Relaxed point defects in HgCd3S4 (P-43m)

Each is one defect in a periodic cell, named by the atoms that it adds and removes. Nearby atoms may have rearranged, and its site needn't be the most stable one. Unless it was free, the lattice is the bulk crystal's, which may come from another functional.

One interstitial Ni atom (Cd18Hg6NiS24, charge +2, atomic moments summing to 1.8 μB), loosely relaxed in r2SCAN+rVV10:
49
Lattice="-5.8607 -5.8607 5.8607 -5.8607 5.8607 5.8607 -5.8607 0 -11.7214" pbc="T T T"
S -7.384 1.399 -7.357
Cd -8.776 -2.986 -6.076
Hg -5.706 0.086 -6.078
Cd -8.811 2.882 -5.894
S -10.254 1.424 -4.448
S -4.415 1.387 -4.377
S -13.159 4.388 -4.365
S -10.108 -4.342 -4.318
S -7.385 -1.653 -4.34
Cd -11.877 -3.003 -3.013
Ni -8.769 -2.952 -2.965
Cd -8.77 0.06 -2.983
Cd -11.705 2.859 -2.988
Cd -5.888 2.874 -2.96
Cd -2.89 0.002 -2.918
S -7.419 -4.346 -1.634
S -10.219 -1.594 -1.557
S -13.15 1.386 -1.554
S -4.316 -1.485 -1.47
S -7.316 1.43 -1.49
S -10.242 4.259 -1.473
Hg -5.853 -0.065 -0.036
Hg -11.719 -0.003 0.001
Cd -8.724 2.873 0.007
Cd -8.777 -3.012 0.105
S -13.154 -1.561 1.384
S -7.323 -1.504 1.446
S -10.181 1.394 1.422
S -4.415 1.47 1.41
S -7.336 4.398 1.449
Cd -2.988 -0.006 2.845
Cd -5.85 -2.95 2.883
Cd -14.634 -0.239 2.891
Cd -8.71 -0.005 2.92
Cd -11.51 2.882 2.92
Cd -5.853 2.911 2.892
S -10.233 -1.507 4.272
S -4.388 -1.491 4.319
S -7.293 -4.376 4.378
S -7.297 1.474 4.371
Hg -5.981 5.646 5.659
Cd -8.825 -2.963 5.799
Hg -5.865 -0.065 5.815
Hg -11.518 -0.213 5.95
Cd -8.723 2.918 5.854
S -7.371 -1.501 7.259
S -10.247 1.486 7.27
Cd -8.789 0 8.703
S -10.191 -1.495 10.183

One interstitial Ni atom (Cd18Hg6NiS24, charge +4, atomic moments summing to 3.2 μB), relaxed in r2SCAN+rVV10:
49
Lattice="-5.8607 -5.8607 5.8607 -5.8607 5.8607 5.8607 -5.8607 0 -11.7214" pbc="T T T"
S -7.391 1.386 -7.371
Hg -5.613 0.192 -6.153
Cd -8.776 -2.991 -6.096
Hg -11.678 -0.078 -5.881
Cd -8.816 2.878 -5.923
S -10.254 1.447 -4.456
S -4.384 1.378 -4.366
S -13.178 4.373 -4.377
S -10.093 -4.32 -4.288
S -7.448 -1.691 -4.282
Cd -11.92 -2.976 -3.012
Ni -8.775 -2.992 -2.974
Cd -8.777 0.119 -2.971
Cd -11.704 2.875 -3.003
Cd -5.853 2.86 -2.954
Cd -2.861 -0.025 -2.923
S -7.463 -4.314 -1.654
S -10.107 -1.692 -1.661
S -13.15 1.377 -1.581
S -4.299 -1.493 -1.476
S -7.291 1.438 -1.486
S -10.256 4.252 -1.465
Hg -5.842 -0.078 -0.074
Cd -8.715 2.877 -0.017
Cd -8.761 -2.972 0.158
Hg -11.905 0.185 0.194
S -13.142 -1.601 1.378
S -10.146 1.389 1.432
S -4.4 1.451 1.393
S -7.286 -1.473 1.465
S -7.326 4.358 1.463
Cd -2.987 -0.022 2.835
Cd -5.84 -2.947 2.893
Cd -14.629 -0.278 2.888
Cd -11.5 2.88 2.92
Cd -5.837 2.861 2.892
Cd -8.693 -0.02 2.951
S -10.233 -1.504 4.278
S -4.382 -1.487 4.32
S -7.283 -4.383 4.366
S -7.279 1.45 4.392
Hg -6.04 5.577 5.612
Cd -8.816 -2.982 5.776
Cd -8.729 2.89 5.841
Hg -11.463 -0.285 6.029
S -7.39 -1.492 7.231
S -10.257 1.49 7.272
Cd -8.807 -0.014 8.685
S -10.196 -1.502 10.168

One interstitial Ni atom (Cd18Hg6NiS24), loosely relaxed in r2SCAN+rVV10:
49
Lattice="-5.8607 -5.8607 5.8607 -5.8607 5.8607 5.8607 -5.8607 0 -11.7214" pbc="T T T"
S -7.391 -1.497 -10.168
S -10.291 -1.437 -7.27
S -7.407 1.513 -7.29
Hg -5.848 0.059 -5.895
Cd -8.927 2.933 -5.84
Cd -8.859 -2.865 -5.742
S -10.364 -4.408 -4.4
S -7.275 -1.439 -4.405
S -10.328 1.481 -4.305
Cd -8.672 0.105 -3.001
Cd -11.8 -2.938 -2.915
Cd -2.98 0.031 -2.93
Cd -11.753 2.951 -2.816
S -9.945 -1.674 -1.687
S -4.406 -1.512 -1.526
S -7.281 1.559 -1.498
S -10.241 4.427 -1.453
S -13.375 1.527 -1.447
Hg -11.284 -0.246 -0.259
Hg -5.845 -0.015 -0.076
Hg -0.111 -0.064 0.004
Cd -8.758 2.971 -0.005
Cd -8.649 -2.986 0.074
Ni -13.557 0.318 0.313
S -10.151 1.456 1.427
S -10.267 -4.317 1.474
S -13.359 -1.468 1.493
S -7.285 -1.437 1.5
S -4.423 1.461 1.472
S -7.353 4.438 1.485
Cd -11.704 2.85 2.826
Cd -11.702 -2.8 2.904
Cd -8.743 0.041 2.944
Cd -5.936 2.897 2.895
Cd -5.862 -2.918 2.989
Cd -2.981 0.015 2.971
Cd -14.69 0.106 2.967
S -7.379 -4.375 4.397
S -10.201 -1.443 4.389
S -13.125 1.462 4.39
S -7.356 1.505 4.447
S -4.502 4.354 4.372
Cd -8.814 -2.935 5.894
Hg -11.684 -0.02 5.882
Hg -5.918 0.006 5.916
Cd -8.839 2.952 5.89
S -7.4 -1.458 7.386
S -10.283 1.497 7.362
Cd -8.885 -0.012 8.834

One interstitial Ni atom (Cd18Hg6NiS24, charge +1, atomic moments summing to 0.9 μB), relaxed in r2SCAN+rVV10:
49
Lattice="-5.8607 -5.8607 5.8607 -5.8607 5.8607 5.8607 -5.8607 0 -11.7214" pbc="T T T"
S -7.364 1.396 -7.345
Cd -8.76 -2.93 -6.079
Hg -5.772 0.028 -5.963
Cd -8.811 2.872 -5.897
S -10.208 -4.364 -4.351
S -10.231 1.415 -4.417
S -4.38 1.405 -4.389
S -13.152 4.394 -4.4
S -7.376 -1.592 -4.331
Ni -8.417 -3.429 -3.417
Cd -11.719 2.863 -3.004
Cd -5.867 2.862 -2.964
Cd -11.781 -2.949 -2.913
Cd -8.826 -0.049 -2.915
Cd -2.878 -0.018 -2.935
S -7.385 -4.351 -1.578
S -13.186 1.41 -1.559
S -10.309 -1.492 -1.454
S -4.324 -1.467 -1.462
S -7.328 1.421 -1.512
S -10.275 4.27 -1.464
Cd -8.831 -2.954 -0.009
Hg -11.757 0.01 0.015
Hg -5.87 -0.037 -0.016
Cd -8.728 2.875 -0.016
S -13.184 -1.561 1.421
S -7.338 -1.521 1.43
S -10.187 1.419 1.435
S -4.401 1.465 1.434
S -7.317 4.401 1.416
Cd -5.865 -2.954 2.881
Cd -14.643 -0.231 2.931
Cd -8.733 -0.033 2.907
Cd -2.956 -0.021 2.862
Cd -11.515 2.91 2.913
Cd -5.862 2.924 2.889
S -10.243 -1.508 4.3
S -4.415 -1.476 4.324
S -7.311 -4.381 4.374
S -7.307 1.458 4.355
Cd -8.815 -2.953 5.82
Hg -11.605 -0.073 5.848
Cd -8.723 2.922 5.84
Hg -5.864 5.8 5.764
Hg -5.876 -0.038 5.853
S -7.35 -1.523 7.296
S -10.237 1.489 7.277
Cd -8.807 -0.032 8.71
S -10.218 -1.501 10.205

One interstitial Ni atom (Cd18Hg6NiS24, charge +3, atomic moments summing to 2.5 μB), relaxed in r2SCAN+rVV10:
49
Lattice="-5.8607 -5.8607 5.8607 -5.8607 5.8607 5.8607 -5.8607 0 -11.7214" pbc="T T T"
S -7.402 1.396 -7.362
Cd -8.772 -2.988 -6.1
Hg -5.628 0.19 -6.148
Cd -8.84 2.882 -5.914
S -10.259 1.423 -4.463
S -4.411 1.392 -4.363
S -13.177 4.374 -4.376
S -10.088 -4.312 -4.281
S -7.45 -1.691 -4.276
Cd -11.925 -2.974 -2.997
Ni -8.771 -2.999 -2.966
Cd -8.779 0.125 -2.967
Cd -11.694 2.875 -3.024
Cd -2.894 -0.022 -2.926
Cd -5.863 2.875 -2.925
S -10.102 -1.691 -1.657
S -7.462 -4.318 -1.647
S -13.14 1.39 -1.584
S -4.316 -1.5 -1.476
S -7.292 1.426 -1.479
S -10.262 4.26 -1.472
Hg -5.808 -0.063 -0.031
Cd -8.714 2.883 -0.029
Cd -8.773 -2.977 0.169
Hg -11.907 0.185 0.189
S -13.148 -1.597 1.382
S -10.146 1.394 1.419
S -4.395 1.47 1.41
S -7.289 -1.488 1.454
S -7.346 4.375 1.452
Cd -2.99 -0.022 2.839
Cd -5.841 -2.956 2.886
Cd -14.633 -0.272 2.887
Cd -8.691 -0.024 2.935
Cd -11.492 2.873 2.917
Cd -5.842 2.893 2.884
S -10.231 -1.49 4.283
S -4.382 -1.498 4.319
S -7.313 -4.369 4.352
S -7.287 1.47 4.363
Hg -6.084 5.589 5.58
Cd -8.82 -2.964 5.797
Hg -5.86 -0.066 5.787
Cd -8.725 2.894 5.835
Hg -11.467 -0.268 6.042
S -7.366 -1.493 7.24
S -10.235 1.489 7.279
Cd -8.792 -0.023 8.692
S -10.199 -1.487 10.179

One interstitial Co atom (Cd18CoHg6S24, charge +3, atomic moments summing to 3.5 μB), relaxed in r2SCAN+rVV10:
49
Lattice="-5.8607 -5.8607 5.8607 -5.8607 5.8607 5.8607 -5.8607 0 -11.7214" pbc="T T T"
S -7.342 -1.45 -10.188
S -7.426 1.44 -7.318
Cd -8.799 -2.941 -6.061
Hg -5.673 0.221 -6.087
Cd -8.861 2.927 -5.871
S -10.286 1.468 -4.424
S -7.462 -1.615 -4.255
S -4.426 1.437 -4.327
S -10.113 -4.285 -4.247
Cd -11.711 2.92 -2.974
Cd -11.932 -2.935 -2.942
Co -8.793 -2.941 -2.93
Cd -2.91 0.019 -2.889
Cd -8.79 0.195 -2.932
Cd -5.87 2.921 -2.888
S -7.473 -4.285 -1.613
S -10.122 -1.615 -1.608
S -13.16 1.438 -1.534
S -4.334 -1.46 -1.44
S -7.297 1.469 -1.439
S -10.282 4.308 -1.424
Hg -5.818 -0.024 0.013
Cd -8.726 2.925 0.007
Cd -8.786 -2.94 0.201
Hg -11.917 0.22 0.226
S -13.165 -1.553 1.425
S -7.309 -1.448 1.489
S -10.163 1.442 1.457
S -4.416 1.513 1.458
S -7.36 4.417 1.489
Cd -5.867 -2.912 2.931
Cd -14.653 -0.239 2.931
Cd -3.015 0.017 2.886
Cd -11.516 2.927 2.942
Cd -5.866 2.935 2.93
Cd -8.709 0.019 2.969
S -10.24 -1.45 4.325
S -7.336 -4.328 4.396
S -4.413 -1.452 4.367
S -7.311 1.511 4.406
Hg -6.11 5.634 5.634
Cd -8.836 -2.923 5.848
Hg -5.898 -0.027 5.84
Cd -8.75 2.934 5.879
Hg -11.472 -0.228 6.083
S -7.388 -1.456 7.299
S -10.255 1.531 7.33
Cd -8.813 0.02 8.749
S -10.226 -1.445 10.227

One interstitial Co atom (Cd18CoHg6S24, charge +1, atomic moments summing to 1.9 μB), relaxed in r2SCAN+rVV10:
49
Lattice="-5.8607 -5.8607 5.8607 -5.8607 5.8607 5.8607 -5.8607 0 -11.7214" pbc="T T T"
S -7.297 -1.445 -10.241
S -7.348 1.427 -7.326
Cd -8.802 -2.933 -6.039
Hg -5.804 0.009 -5.917
Cd -8.794 2.894 -5.876
S -4.389 1.424 -4.373
S -10.243 1.454 -4.406
S -10.218 -4.347 -4.328
S -7.388 -1.518 -4.331
Co -8.424 -3.31 -3.292
Cd -11.72 2.897 -2.975
Cd -11.783 -2.911 -2.889
Cd -8.841 0.019 -2.886
Cd -2.876 0.016 -2.916
Cd -5.858 2.884 -2.94
S -7.385 -4.352 -1.506
S -16.058 -1.484 -1.503
S -13.197 1.445 -1.533
S -7.325 1.455 -1.478
S -10.309 -1.45 -1.429
S -4.33 -1.436 -1.446
S -10.271 4.294 -1.439
Cd -8.849 -2.917 0.037
Hg -5.868 -0.011 0.013
Cd -8.732 2.905 0.018
Hg -11.781 0.059 0.055
S -13.185 -1.529 1.457
S -7.338 -1.492 1.459
S -10.2 1.453 1.47
S -4.392 1.486 1.456
S -7.315 4.415 1.456
Cd -5.857 -2.934 2.897
Cd -14.666 -0.195 2.943
Cd -8.737 -0.004 2.933
Cd -2.943 0.009 2.89
Cd -5.852 2.938 2.914
Cd -11.537 2.938 2.952
S -10.228 -1.496 4.326
S -4.41 -1.449 4.338
S -7.295 -4.365 4.396
S -7.311 1.487 4.378
Cd -8.799 -2.941 5.841
Hg -5.858 5.791 5.772
Hg -11.617 -0.073 5.86
Hg -5.874 -0.014 5.86
Cd -8.733 2.949 5.86
S -7.344 -1.493 7.311
S -10.243 1.504 7.286
Cd -8.805 -0.001 8.719

One interstitial Co atom (Cd18CoHg6S24, charge -1, atomic moments summing to 1.9 μB), loosely relaxed in r2SCAN+rVV10:
49
Lattice="-5.8607 -5.8607 5.8607 -5.8607 5.8607 5.8607 -5.8607 0 -11.7214" pbc="T T T"
S -9.467 3.542 -7.836
S -7.105 1.202 -7.32
Cd -8.872 -2.784 -5.767
Hg -5.652 -0.197 -5.778
Cd -8.698 2.217 -5.708
S -7.328 -1.399 -4.287
S -10.313 -4.018 -4.157
S -10.404 1.284 -4.235
Cd -11.719 3.131 -3.069
Cd -5.889 -2.936 -2.893
Cd -5.91 2.968 -2.916
Cd -11.97 -2.73 -2.814
Cd -8.852 -0.068 -2.763
Cd -2.913 0.088 -2.826
S -4.345 -1.52 -1.492
S -7.347 1.495 -1.46
S -13.244 1.769 -1.519
S -10.103 4.324 -1.503
S -7.367 -4.348 -1.411
S -10.372 -1.429 -1.3
Hg -16.97 0.247 -0.521
Co -14.764 -1.067 -0.253
Hg -5.818 -0.05 -0.061
Hg -11.969 0.133 -0.089
Cd -8.837 -2.904 0.057
Cd -8.75 2.905 0.098
S -4.438 1.435 1.411
S -10.272 -4.357 1.541
S -13.382 -1.433 1.469
S -7.375 -1.402 1.466
S -10.337 1.485 1.457
S -7.344 4.443 1.543
Cd -2.808 0.011 2.761
Cd -8.849 0.058 2.917
Cd -14.791 0.198 2.93
Cd -5.848 2.97 2.948
Cd -5.933 -2.865 2.95
S -4.33 -1.393 4.28
S -7.4 -4.246 4.442
S -10.304 -1.421 4.377
S -7.368 1.526 4.353
Hg -5.94 -0.109 5.724
Cd -8.837 -2.847 5.941
Hg -11.729 0.039 5.898
Cd -8.699 2.998 5.944
S -7.147 4.58 7.095
S -7.447 -1.257 7.336
S -10.282 1.571 7.337
Cd -8.997 0.161 8.992

One interstitial Co atom (Cd18CoHg6S24, atomic moments summing to 2.7 μB), relaxed in r2SCAN+rVV10:
49
Lattice="-5.8607 -5.8607 5.8607 -5.8607 5.8607 5.8607 -5.8607 0 -11.7214" pbc="T T T"
S -7.4 1.572 -7.312
Hg -5.769 0.116 -5.99
Cd -8.936 -2.808 -5.759
Cd -8.833 3.028 -5.788
S -10.362 -4.516 -4.528
S -7.221 -1.374 -4.543
S -13.249 -1.396 -4.317
S -10.311 1.536 -4.344
Cd -11.795 -3.02 -3.056
Cd -8.704 0.063 -3.072
Cd -3.044 0.049 -2.905
Cd -6.018 -2.817 -2.83
Cd -14.678 0.058 -2.789
Cd -11.819 2.921 -2.832
S -9.512 -2.223 -2.224
S -7.433 1.539 -1.462
S -10.247 4.404 -1.523
S -4.469 -1.417 -1.411
S -13.284 1.544 -1.279
Hg -10.935 -0.667 -0.815
Hg -5.948 0.072 0.022
Cd -8.946 2.92 0.05
Cd -8.686 -3.019 0.065
Co -12.406 0.685 0.659
S -10.319 -4.282 1.505
S -7.423 -1.4 1.52
S -13.219 -1.303 1.469
S -10.47 1.538 1.537
S -4.444 1.5 1.511
S -7.476 4.362 1.538
S -1.584 -1.504 1.552
Cd -8.96 0.054 2.94
Cd -5.971 2.902 2.948
Cd -5.952 -2.884 2.982
Cd -11.822 -2.82 2.955
Cd -2.988 0.044 2.986
Cd -14.702 0.127 2.962
S -7.412 -4.38 4.413
S -10.26 -1.506 4.438
S -4.492 -1.397 4.424
S -7.481 1.505 4.413
S -4.447 4.335 4.358
S -13.079 1.342 4.488
Hg -6.003 5.711 5.805
Cd -8.798 -2.919 5.937
Hg -5.957 0.088 5.88
Cd -8.925 2.938 5.921
Hg -11.692 -0.129 6.021
S -10.31 1.48 7.452

One interstitial Co atom (Cd18CoHg6S24, charge +2, atomic moments summing to 2.7 μB), relaxed in r2SCAN+rVV10:
49
Lattice="-5.8607 -5.8607 5.8607 -5.8607 5.8607 5.8607 -5.8607 0 -11.7214" pbc="T T T"
S -7.329 -1.441 -10.201
S -7.411 1.432 -7.312
Cd -8.78 -2.947 -6.015
Hg -5.744 0.129 -5.996
Cd -8.841 2.928 -5.873
S -10.275 1.478 -4.415
S -10.159 -4.312 -4.289
S -7.411 -1.577 -4.295
S -4.419 1.428 -4.325
Cd -11.716 2.92 -2.961
Cd -11.901 -2.944 -2.935
Co -8.795 -2.944 -2.928
Cd -2.907 0.016 -2.878
Cd -8.795 0.139 -2.928
Cd -5.872 2.921 -2.905
S -7.429 -4.313 -1.568
S -10.178 -1.578 -1.558
S -16.089 -1.442 -1.49
S -13.168 1.432 -1.535
S -4.343 -1.465 -1.442
S -7.312 1.48 -1.447
S -10.275 4.319 -1.434
Hg -5.844 -0.02 0.002
Cd -8.744 2.929 0.014
Hg -11.832 0.125 0.124
Cd -8.801 -2.949 0.161
S -13.17 -1.538 1.43
S -7.321 -1.459 1.488
S -10.179 1.435 1.452
S -4.418 1.505 1.462
S -7.356 4.423 1.486
Cd -5.866 -2.914 2.93
Cd -14.652 -0.184 2.929
Cd -3.001 0.014 2.895
Cd -11.549 2.916 2.937
Cd -5.867 2.947 2.931
Cd -8.726 0.016 2.96
S -10.252 -1.447 4.336
S -7.334 -4.328 4.407
S -4.4 -1.466 4.369
S -7.311 1.503 4.401
Hg -6.017 5.724 5.71
Hg -5.872 -0.024 5.845
Cd -8.842 -2.913 5.854
Cd -8.742 2.946 5.875
Hg -11.559 -0.141 6.004
S -7.378 -1.46 7.302
S -10.255 1.531 7.318
Cd -8.816 0.018 8.738

One interstitial Co atom (Cd18CoHg6S24, charge +4, atomic moments summing to 4.2 μB), relaxed in r2SCAN+rVV10:
49
Lattice="-5.8607 -5.8607 5.8607 -5.8607 5.8607 5.8607 -5.8607 0 -11.7214" pbc="T T T"
S -7.335 -1.441 -10.195
S -7.432 1.433 -7.318
Cd -8.81 -2.956 -6.101
Hg -5.638 0.254 -6.127
Cd -8.865 2.93 -5.874
S -10.287 1.468 -4.426
S -4.436 1.426 -4.32
S -10.105 -4.261 -4.233
S -7.487 -1.656 -4.226
Cd -11.988 -2.943 -2.965
Cd -11.715 2.927 -2.983
Co -8.795 -2.937 -2.927
Cd -2.902 0.011 -2.889
Cd -8.798 0.215 -2.926
Cd -5.876 2.924 -2.883
S -7.492 -4.261 -1.62
S -10.107 -1.664 -1.626
S -13.152 1.432 -1.539
S -4.338 -1.449 -1.429
S -7.301 1.468 -1.433
S -10.283 4.304 -1.423
Hg -5.814 -0.007 0.016
Cd -8.72 2.934 0.014
Cd -8.776 -2.949 0.257
Hg -11.939 0.254 0.258
S -13.161 -1.554 1.418
S -7.297 -1.436 1.493
S -10.153 1.437 1.46
S -4.412 1.518 1.461
S -7.354 4.421 1.489
Cd -5.865 -2.923 2.933
Cd -14.653 -0.264 2.926
Cd -3.017 0.008 2.873
Cd -5.867 2.932 2.929
Cd -8.707 0.011 2.987
Cd -11.473 2.909 2.964
S -10.247 -1.449 4.327
S -7.34 -4.328 4.391
S -4.42 -1.444 4.369
S -7.315 1.517 4.406
Hg -6.122 5.616 5.601
Cd -8.842 -2.929 5.838
Hg -5.896 -0.011 5.831
Cd -8.745 2.937 5.882
Hg -11.441 -0.242 6.112
S -7.391 -1.444 7.28
S -10.247 1.539 7.332
Cd -8.816 0.018 8.745
S -10.222 -1.447 10.221
